Relaxed crystal structures

CuMgVO4 (Cmcm), relaxed in r2SCAN:
{"group": "Cmcm", "cell": {"a": 5.7, "b": 8.624, "c": 6.246}, "sites": [["Cu", "4c", 0, 0.3362, 0.25], ["Mg", "4a", 0, 0, 0], ["V", "4c", 0, 0.6436, 0.25], ["O", "8f", 0, 0.2412, 0.5299], ["O", "8g", 0.2479, 0.0231, 0.25]]}

HoVO4 (I41/amd), relaxed in r2SCAN:
{"group": "I4_1/amd", "origin": 2, "cell": {"a": 7.09, "c": 6.25}, "sites": [["Ho", "4a", 0, 0.75, 0.125], ["V", "4b", 0, 0.25, 0.375], ["O", "16h", 0, 0.0653, 0.2001]]}

HoVO4 (I41/a), relaxed in r2SCAN:
{"group": "I4_1/a", "origin": 2, "cell": {"a": 5.004, "c": 11.116}, "sites": [["V", "4a", 0, 0.25, 0.125], ["Ho", "4b", 0, 0.25, 0.625], ["O", "16f", 0.1465, -0.0045, 0.2058]]}
